Relaxed point defects in CrO5V (C2)

Each is one defect in a periodic cell, named by the atoms that it adds and removes. Nearby atoms may have rearranged, and its site needn't be the most stable one. Unless it was free, the lattice is the bulk crystal's, which may come from another functional.

One O vacancy (Cr11O54V11, net moment 13 μB), relaxed in r2SCAN+U:
76
Lattice="-8.7798 -2.2891 -4.1473 -4.6764 2.2891 8.8511 -4.791 13.7346 13.221" pbc="T T T"
O -9.917 -0.091 -1.133
O -7.42 0.194 -0.816
O -4.479 -0.205 0.033
Cr -8.931 0.507 0.279
O -8.932 2.051 0.306
O -1.368 0.273 0.962
O -10.489 0.195 1.384
O -7.961 -0.137 1.655
V -2.228 1.181 2.175
V -6.762 3.487 2.332
V -11.275 1.158 2.531
O -10.098 2.183 3.226
O -7.572 2.508 3.453
O -12.081 0.22 3.753
O -4.606 2.069 4.381
Cr -4.599 5.088 4.492
Cr -9.073 2.827 4.589
O -9.069 4.376 4.605
O -6.119 4.727 5.557
O -10.571 2.48 5.713
O -10.477 7.089 5.7
O -8.082 2.155 5.915
O -3.633 4.461 5.908
O -12.515 4.447 6.109
O -7.994 6.769 6.08
V -6.848 5.696 6.751
V -11.245 8.161 6.79
V -11.329 3.461 6.869
O -5.741 2.062 7.29
O -5.624 6.626 7.536
O -10.074 9.175 7.542
O -10.169 4.506 7.583
O -3.162 7.146 7.798
O -7.655 4.688 7.86
O -12.017 7.268 7.972
Cr -4.687 7.405 8.871
O -4.743 8.954 8.868
Cr -9.135 5.096 8.958
O -9.105 6.642 8.955
O -13.606 9.226 9.038
Cr -9.101 9.673 8.995
Cr -13.581 7.479 9.068
Cr -13.584 10.975 9.072
O -6.214 7.04 9.978
O -10.637 4.77 10.068
O -10.57 9.22 10.071
O -8.103 4.474 10.332
O -12.617 6.789 10.414
O -8.078 9.063 10.398
O -12.517 11.112 10.618
V -6.95 8.025 11.141
V -11.325 10.158 11.304
O -10.27 6.784 11.933
O -5.728 9.008 11.888
O -10.192 11.261 11.982
O -14.64 9.165 12.072
O -7.733 11.596 12.224
O -7.756 7.033 12.277
O -12.115 9.183 12.474
Cr -9.229 11.982 13.32
O -9.261 8.923 13.366
Cr -13.625 9.681 13.491
O -13.561 11.226 13.48
O -6.353 9.539 14.321
O -10.755 11.616 14.416
O -8.249 11.487 14.766
V -7.08 10.466 15.511
V -11.526 12.594 15.566
O -10.32 13.626 16.216
O -7.806 13.926 16.51
O -12.254 11.623 16.76
Cr -9.365 14.257 17.626
O -13.798 13.507 17.894
O -10.873 13.844 18.667
O -8.328 13.727 19.012
V -11.699 14.816 19.824
